Relaxed surfaces of NaLa2ZnCoB (P4/nmm)

Miller indices refer to the conventional cell with roughly a = 3.6 Å, c = 21.9 Å. A slab's termination, or an adsorbate's site, needn't be the most stable one. Unless it was free, the lattice is the bulk crystal's, which may come from another functional.

A (001) slab (2 B, 2 Co, 4 La, 2 Na and 2 Zn atoms), relaxed in r2SCAN+rVV10:
12
Lattice="3.5724 0 0 0 3.5724 0 0 0 34.8054" pbc="T T F"
Na 2.679 2.679 7.867
La 0.893 0.893 10.898
Zn 2.679 2.679 12.768
La 0.893 0.893 14.925
B 2.679 2.679 16.537
Co 2.679 0.893 17.403
Co 0.893 2.679 17.403
B 0.893 0.893 18.268
La 2.679 2.679 19.88
Zn 0.893 0.893 22.037
La 2.679 2.679 23.908
Na 0.893 0.893 26.938

A (114) slab (10 B, 10 Co, 20 La, 10 Na and 10 Zn atoms, net moment 3.3 μB), relaxed in r2SCAN+rVV10:
60
Lattice="5.0522 0 0 0 24.1895 0 0 0 30.5312" pbc="T T F"
Na 0 11.812 7.373
La 2.526 14.424 8.935
Na 2.526 10.376 9.608
Zn 0 15.741 9.91
La 2.526 18.086 10.276
B 0 21.676 10.343
La 2.526 22.878 10.385
Co 1.208 20.349 10.926
Co 3.845 20.349 10.926
La 0 12.799 11.137
B 0 18.928 11.551
Zn 0 0.413 11.755
Zn 2.526 14.539 11.878
Na 0 8.892 12.043
La 2.526 2.096 12.266
B 2.526 20.473 12.367
La 0 16.335 12.907
Co 1.267 19.055 13.055
Co 3.786 19.055 13.055
La 0 21.842 13.134
La 2.526 11.71 13.438
Na 0 5.001 13.54
B 2.526 17.723 13.746
Zn 2.526 23.745 13.764
Zn 0 13.272 14.211
Na 2.526 7.635 14.55
B 0 19.218 14.571
La 0 1.122 14.861
La 2.526 15.101 15.238
Co 1.261 17.858 15.266
Co 3.791 17.858 15.266
La 2.526 20.616 15.293
La 0 10.405 15.67
Na 2.526 3.892 15.982
B 0 16.499 15.96
Zn 0 22.445 16.32
Zn 2.526 11.972 16.767
B 2.526 17.994 16.786
Na 0 6.527 16.991
La 2.526 24.007 17.093
La 0 13.874 17.397
Co 1.267 16.662 17.476
Co 3.786 16.662 17.476
La 0 19.382 17.624
B 2.526 15.244 18.164
La 2.526 9.432 18.265
Na 0 2.635 18.488
Zn 2.526 21.178 18.653
Zn 0 11.114 18.776
B 0 16.788 18.98
La 0 22.918 19.394
Co 1.208 15.368 19.605
Co 3.845 15.368 19.605
La 2.526 12.839 20.146
B 0 14.041 20.188
La 2.526 17.63 20.255
Zn 0 19.976 20.621
Na 2.526 1.152 20.924
La 2.526 21.293 21.596
Na 0 23.905 23.158

A (113) slab (10 B, 10 Co, 20 La, 10 Na and 10 Zn atoms, net moment 3.1 μB), relaxed in r2SCAN+rVV10:
60
Lattice="5.0522 0 0 2.5261 23.2479 0 0 0 29.0518" pbc="T T F"
Na 5.052 12.125 7.437
La 2.526 14.936 8.664
La 5.052 0.298 9.092
B 5.052 22.345 9.189
Zn 5.052 16.37 9.457
La 2.526 18.763 9.553
Na 2.526 10.881 9.815
Co 3.844 21.095 9.924
Co 6.26 21.095 9.924
Zn 2.526 2.183 10.263
La 5.052 3.926 10.591
B 5.052 19.76 10.713
La 5.052 13.586 11.018
B 2.526 21.385 11.339
Na 2.526 6.979 11.551
Zn 2.526 15.399 11.573
La 5.052 22.838 11.943
Co 3.786 20.06 12.191
Co 6.318 20.06 12.191
Zn 5.052 1.556 12.344
Na 5.052 9.765 12.351
La 5.052 17.338 12.359
B 2.526 18.818 13.033
La 2.526 3.222 13.261
La 2.526 12.78 13.448
B 5.052 20.401 13.678
Zn 5.052 14.446 14.004
Na 5.052 6.133 14.07
La 2.526 21.876 14.23
Co 3.792 19.131 14.526
Co 6.313 19.131 14.526
La 2.526 16.385 14.822
Zn 2.526 0.568 15.048
Na 2.526 8.88 14.982
B 5.052 17.861 15.374
La 5.052 2.234 15.604
La 5.052 11.791 15.79
B 2.526 19.443 16.018
Na 2.526 5.249 16.7
Zn 2.526 13.458 16.708
La 5.052 20.924 16.693
Co 3.786 18.202 16.861
Co 6.318 18.202 16.861
La 5.052 15.424 17.109
Na 5.052 8.035 17.501
Zn 2.526 22.863 17.478
B 2.526 16.876 17.713
La 2.526 1.428 18.034
B 5.052 18.501 18.339
La 2.526 11.087 18.461
Zn 5.052 12.831 18.789
Co 3.844 17.166 19.128
Co 6.26 17.166 19.128
Na 5.052 4.132 19.237
La 2.526 19.499 19.499
Zn 5.052 21.891 19.595
B 5.052 15.916 19.862
La 2.526 14.716 19.96
La 5.052 0.077 20.388
Na 2.526 2.888 21.615

A (104) slab (8 B, 8 Co, 16 La, 8 Na and 8 Zn atoms), relaxed in r2SCAN+rVV10 with the first 22 atoms held:
48
Lattice="3.5724 0 0 0 26.2151 0 0 0 27.0654" pbc="T T F"
Co 2.679 15.992 11.286
La 2.679 12.944 11.436
Zn 0.893 10.148 11.748
La 0.893 23.401 11.843
Na 2.679 0.731 12.017
Na 0.893 4.063 12.053
La 2.679 7.608 12.228
Zn 2.679 20.862 12.323
La 0.893 18.066 12.635
Co 0.893 15.018 12.784
B 2.679 15.743 13.255
B 0.893 13.319 13.81
Co 2.679 14.044 14.281
La 2.679 10.997 14.431
Zn 0.893 8.2 14.743
La 0.893 21.454 14.838
Na 0.893 2.116 15.048
Na 2.679 24.999 15.012
La 2.679 5.661 15.223
Zn 2.679 18.915 15.318
La 0.893 16.118 15.63
Co 0.893 13.071 15.779
B 0.893 17.489 7.895
La 2.679 15.064 8.413
Co 2.679 17.823 8.375
Na 2.679 2.328 8.862
Zn 0.893 12.347 8.871
Na 0.893 6.081 9.031
La 0.893 24.899 8.96
La 0.893 19.94 9.167
La 2.679 9.816 9.266
Zn 2.679 22.538 9.533
Co 0.893 16.993 9.849
B 2.679 17.694 10.299
B 0.893 15.251 10.787
B 2.679 13.812 16.278
B 0.893 11.368 16.766
Co 2.679 12.069 17.216
Zn 0.893 6.525 17.533
La 0.893 19.246 17.799
La 2.679 9.122 17.898
Na 2.679 22.982 18.035
La 2.679 4.163 18.105
Na 0.893 0.519 18.203
Zn 2.679 16.715 18.194
Co 0.893 11.239 18.69
La 0.893 13.998 18.652
B 2.679 11.573 19.17

A (105) slab (8 B, 8 Co, 16 La, 8 Na and 8 Zn atoms), relaxed in r2SCAN+rVV10 with the first 16 atoms held:
48
Lattice="3.5724 0 0 0 28.3213 0 0 0 26.4339" pbc="T T F"
Co 2.679 14.239 11.138
La 2.679 5.803 11.187
Co 0.893 13.113 12.524
La 0.893 21.548 12.475
La 0.893 16.159 12.698
Zn 2.679 18.973 12.683
Na 2.679 25.055 13.023
B 2.679 13.784 13.069
Na 0.893 0.043 13.411
B 0.893 11.315 13.365
La 2.679 8.94 13.736
Zn 0.893 6.126 13.751
Co 2.679 11.986 13.91
La 2.679 3.55 13.959
La 0.893 19.295 15.247
Co 0.893 10.859 15.296
Na 0.893 4.768 7.874
B 0.893 16.111 7.93
La 2.679 13.642 8.179
Zn 0.893 10.9 8.362
Co 2.679 16.385 8.447
La 2.679 8.348 8.456
La 0.893 18.401 9.473
Co 0.893 15.397 9.82
La 0.893 23.374 9.776
Na 2.679 26.971 10.026
Zn 2.679 20.962 10.075
B 2.679 16.043 10.344
Na 0.893 2.27 10.609
B 0.893 13.563 10.559
Zn 0.893 8.406 10.953
La 2.679 11.227 10.978
La 0.893 13.872 15.456
Zn 2.679 16.693 15.481
Na 2.679 22.828 15.825
B 2.679 11.536 15.875
B 0.893 9.056 16.09
Zn 0.893 4.137 16.359
Na 0.893 26.449 16.408
Co 2.679 9.701 16.613
La 2.679 1.725 16.658
La 2.679 6.698 16.961
Co 0.893 8.714 17.987
La 0.893 16.751 17.978
Zn 2.679 14.199 18.072
La 0.893 11.456 18.255
B 2.679 8.988 18.504
Na 2.679 20.33 18.56

A (101) slab (10 B, 10 Co, 20 La, 10 Na and 10 Zn atoms, net moment 0.9 μB), relaxed in r2SCAN+rVV10:
60
Lattice="3.5724 0 0 0 22.2665 0 0 0 33.5983" pbc="T T F"
La 2.679 15.352 7.921
La 2.679 19.465 8.332
Na 0.893 11.922 8.804
Co 0.893 21.481 9.095
B 2.679 22.141 9.059
Zn 2.679 4.119 9.637
Zn 0.893 17.068 9.623
Na 2.679 7.726 9.805
B 0.893 20.228 10.582
Co 2.679 21.072 10.733
La 0.893 1.363 10.888
La 2.679 14.726 11.012
La 0.893 5.053 11.908
La 2.679 18.375 12.037
Na 0.893 10.889 12.16
Co 0.893 20.876 12.458
B 2.679 21.735 12.589
Zn 2.679 2.987 13.25
Zn 0.893 15.829 13.423
Na 2.679 7.906 13.857
B 0.893 19.69 14.025
Co 2.679 20.548 14.192
La 2.679 13.568 14.606
La 0.893 0.677 14.67
La 0.893 4.492 15.44
La 2.679 17.738 15.433
Co 0.893 20.167 15.935
Na 0.893 10.337 16.02
B 2.679 21.022 16.116
Zn 0.893 15.236 16.565
Zn 2.679 2.445 17.034
B 0.893 18.926 17.483
Na 2.679 7.344 17.579
Co 2.679 19.78 17.663
La 2.679 13.19 18.159
La 0.893 22.21 18.166
La 2.679 17.004 18.929
La 0.893 4.113 18.992
Co 0.893 19.4 19.406
B 2.679 20.257 19.573
Na 0.893 9.775 19.742
Zn 2.679 1.852 20.175
Zn 0.893 14.695 20.349
B 0.893 18.213 21.009
Co 2.679 19.072 21.14
Na 2.679 6.792 21.438
La 0.893 21.573 21.561
La 2.679 12.628 21.69
La 0.893 2.955 22.587
La 2.679 16.318 22.71
Co 0.893 18.875 22.865
B 2.679 19.719 23.016
Na 0.893 9.955 23.794
Zn 2.679 0.614 23.975
Zn 0.893 13.563 23.961
B 0.893 17.807 24.54
Co 2.679 18.466 24.503
Na 2.679 5.759 24.794
La 0.893 20.483 25.266
La 0.893 2.329 25.678

A (103) slab (8 B, 8 Co, 16 La, 8 Na and 8 Zn atoms, net moment 0.8 μB), relaxed in r2SCAN+rVV10 with the first 17 atoms held:
48
Lattice="3.5724 0 0 0 24.4519 0 0 0 28.5077" pbc="T T F"
La 0.893 0.767 11.926
Co 2.679 17.797 12.281
Zn 2.679 22.758 12.713
La 2.679 14.791 12.802
La 0.893 20.021 13.365
Zn 0.893 12.054 13.455
Co 0.893 17.014 13.887
La 2.679 9.592 14.242
B 2.679 17.792 14.266
Na 0.893 6.052 14.503
Na 2.679 2.741 14.876
B 0.893 15.454 15.113
La 0.893 23.653 15.137
Co 2.679 16.231 15.492
Zn 2.679 21.192 15.924
La 2.679 13.225 16.013
La 0.893 18.455 16.576
Na 0.893 9.197 8.02
La 2.679 12.689 8.122
Na 2.679 5.414 8.194
B 0.893 18.865 8.748
La 0.893 1.793 8.827
Co 2.679 19.281 9.186
La 2.679 16.52 9.507
La 0.893 21.456 9.617
Zn 2.679 24.024 9.774
Zn 0.893 13.878 10.211
Co 0.893 18.636 10.742
La 2.679 11.313 10.898
B 2.679 19.367 11.103
Na 0.893 7.628 11.186
Na 2.679 4.211 11.477
B 0.893 17.011 11.88
Zn 0.893 10.64 16.736
Co 0.893 15.451 17.083
La 2.679 8.257 17.463
B 2.679 16.234 17.508
Na 2.679 1.074 18.146
Na 0.893 4.847 18.154
B 0.893 13.834 18.228
La 0.893 21.763 18.37
Co 2.679 14.58 18.618
Zn 2.679 19.286 19.079
La 2.679 11.699 19.454
Zn 0.893 8.7 19.88
La 0.893 16.631 19.855
Co 0.893 13.862 20.162
B 2.679 14.24 20.603

A (102) slab (8 B, 8 Co, 16 La, 8 Na and 8 Zn atoms, net moment 0.2 μB), relaxed in r2SCAN+rVV10:
48
Lattice="3.5724 0 0 0 23.1103 0 0 0 30.405" pbc="T T F"
Zn 0.893 16.602 7.654
La 2.679 14.407 8.904
B 0.893 20.13 9.132
Na 0.893 10.661 9.475
Co 2.679 20.726 9.482
La 0.893 22.841 9.774
La 2.679 17.952 10.047
Na 2.679 7.094 10.551
Co 0.893 20.295 11.11
Zn 0.893 15.265 11.183
B 2.679 21.106 11.391
La 0.893 3.543 11.518
Zn 2.679 1.166 12.104
La 2.679 12.828 12.148
B 0.893 18.811 12.403
Co 2.679 19.63 12.721
Na 0.893 9.396 13.043
La 2.679 16.705 13.485
La 0.893 21.949 13.601
Na 2.679 5.972 13.957
Zn 0.893 14.045 14.357
Co 0.893 19.003 14.371
La 0.893 2.416 14.522
B 2.679 19.823 14.682
B 0.893 17.562 15.723
La 2.679 11.859 15.883
Zn 2.679 0.23 16.048
Co 2.679 18.382 16.034
Na 0.893 8.303 16.448
La 2.679 15.436 16.804
La 0.893 20.68 16.92
Na 2.679 4.879 17.362
Co 0.893 17.755 17.684
B 2.679 18.574 18.002
La 0.893 1.447 18.257
Zn 0.893 13.109 18.301
La 2.679 10.732 18.887
B 0.893 16.278 19.014
Zn 2.679 22.12 19.222
Co 2.679 17.09 19.295
Na 0.893 7.18 19.854
La 0.893 19.433 20.358
La 2.679 14.544 20.631
Na 2.679 3.614 20.93
Co 0.893 16.659 20.923
B 2.679 17.255 21.273
La 0.893 22.978 21.501
Zn 2.679 20.782 22.751

A (102) slab (12 B, 12 Co, 24 La, 12 Na and 12 Zn atoms, net moment 1.9 μB), relaxed in r2SCAN+rVV10:
72
Lattice="3.5724 0 0 0 23.1103 0 0 0 37.1998" pbc="T T F"
Zn 0.893 18.01 7.964
La 2.679 15.149 8.786
Na 0.893 11.212 9.028
B 0.893 19.888 9.171
Co 2.679 20.602 9.469
La 0.893 22.696 9.62
Na 2.679 7.118 10.228
La 2.679 17.901 10.416
Co 0.893 20.295 11.141
La 0.893 3.51 11.323
Zn 0.893 15.267 11.336
B 2.679 21.14 11.361
Zn 2.679 1.129 11.904
La 2.679 12.885 12.012
B 0.893 18.909 12.546
Na 0.893 9.423 12.703
Co 2.679 19.745 12.802
La 2.679 16.808 13.628
La 0.893 22.049 13.557
Na 2.679 6.016 13.697
Zn 0.893 14.139 14.241
La 0.893 2.466 14.34
Co 0.893 19.147 14.482
B 2.679 19.97 14.775
La 2.679 11.852 15.529
B 0.893 17.691 15.826
Zn 2.679 0.362 15.986
Co 2.679 18.519 16.126
Na 0.893 8.284 16.25
La 2.679 15.524 16.895
La 0.893 20.845 16.97
Na 2.679 5.027 17.199
Co 0.893 17.901 17.78
Zn 0.893 12.767 17.957
B 2.679 18.724 18.089
La 0.893 1.639 18.15
La 2.679 10.426 19.049
B 0.893 16.452 19.111
Zn 2.679 22.409 19.243
Co 2.679 17.275 19.42
Na 0.893 7.039 20.001
La 2.679 14.33 20.23
La 0.893 19.652 20.305
Na 2.679 3.782 20.95
Co 0.893 16.656 21.074
Zn 0.893 11.703 21.214
B 2.679 17.485 21.374
La 0.893 0.213 21.67
B 0.893 15.205 22.425
Co 2.679 16.029 22.718
La 2.679 9.599 22.859
Zn 2.679 21.037 22.959
Na 0.893 6.05 23.502
La 2.679 13.127 23.643
La 0.893 18.368 23.572
Co 0.893 15.431 24.398
Na 2.679 2.642 24.497
B 2.679 16.267 24.654
La 0.893 22.291 25.187
Zn 0.893 10.936 25.296
B 0.893 14.036 25.839
La 2.679 8.555 25.877
Zn 2.679 19.909 25.863
Co 2.679 14.881 26.059
La 0.893 17.275 26.784
Na 0.893 4.948 26.972
La 2.679 12.479 27.58
Co 0.893 14.574 27.731
B 2.679 15.288 28.029
Na 2.679 0.853 28.172
La 0.893 20.027 28.414
Zn 2.679 17.166 29.236

A (110) slab (10 B, 10 Co, 20 La, 10 Na and 10 Zn atoms, net moment 1.1 μB), relaxed in r2SCAN+rVV10 with the first 24 atoms held:
60
Lattice="5.0522 0 0 0 21.9781 0 0 0 27.0074" pbc="T T F"
Co 1.263 0 11.609
Co 3.789 0 11.609
B 2.526 0.865 12.872
La 0 2.474 12.872
Zn 2.526 4.648 12.872
La 0 6.515 12.872
Na 2.526 9.583 12.872
Na 0 12.395 12.872
La 2.526 15.463 12.872
Zn 0 17.33 12.872
La 2.526 19.504 12.872
B 0 21.113 12.872
Co 1.263 0 14.135
Co 3.789 0 14.135
B 0 0.865 15.398
La 2.526 2.474 15.398
Zn 0 4.648 15.398
La 2.526 6.515 15.398
Na 0 9.583 15.398
Na 2.526 12.395 15.398
La 0 15.463 15.398
Zn 2.526 17.33 15.398
La 0 19.504 15.398
B 2.526 21.113 15.398
Na 2.526 9.483 7.544
Na 0 12.495 7.544
La 0 2.208 7.663
La 0 6.225 7.665
La 2.526 15.753 7.665
La 2.526 19.771 7.663
Zn 2.526 4.479 7.955
Zn 0 17.5 7.955
B 2.526 1.032 8.14
B 0 20.946 8.14
Co 1.263 0 9.115
Co 3.789 0 9.115
Na 0 9.537 10.118
Na 2.526 12.441 10.118
Zn 0 4.615 10.156
Zn 2.526 17.363 10.156
La 2.526 6.516 10.344
La 0 15.462 10.344
B 0 0.947 10.356
La 2.526 2.547 10.438
La 0 19.431 10.438
B 2.526 21.031 10.356
Co 1.263 0 16.636
Co 3.789 0 16.636
Zn 2.526 4.488 17.759
Zn 0 17.49 17.759
B 2.526 0.784 17.915
B 0 21.194 17.915
La 0 6.165 17.956
La 2.526 15.813 17.956
Na 2.526 9.461 18.054
Na 0 12.517 18.054
La 0 2.189 18.503
La 2.526 19.789 18.503
Co 1.263 0 19.167
Co 3.789 0 19.167
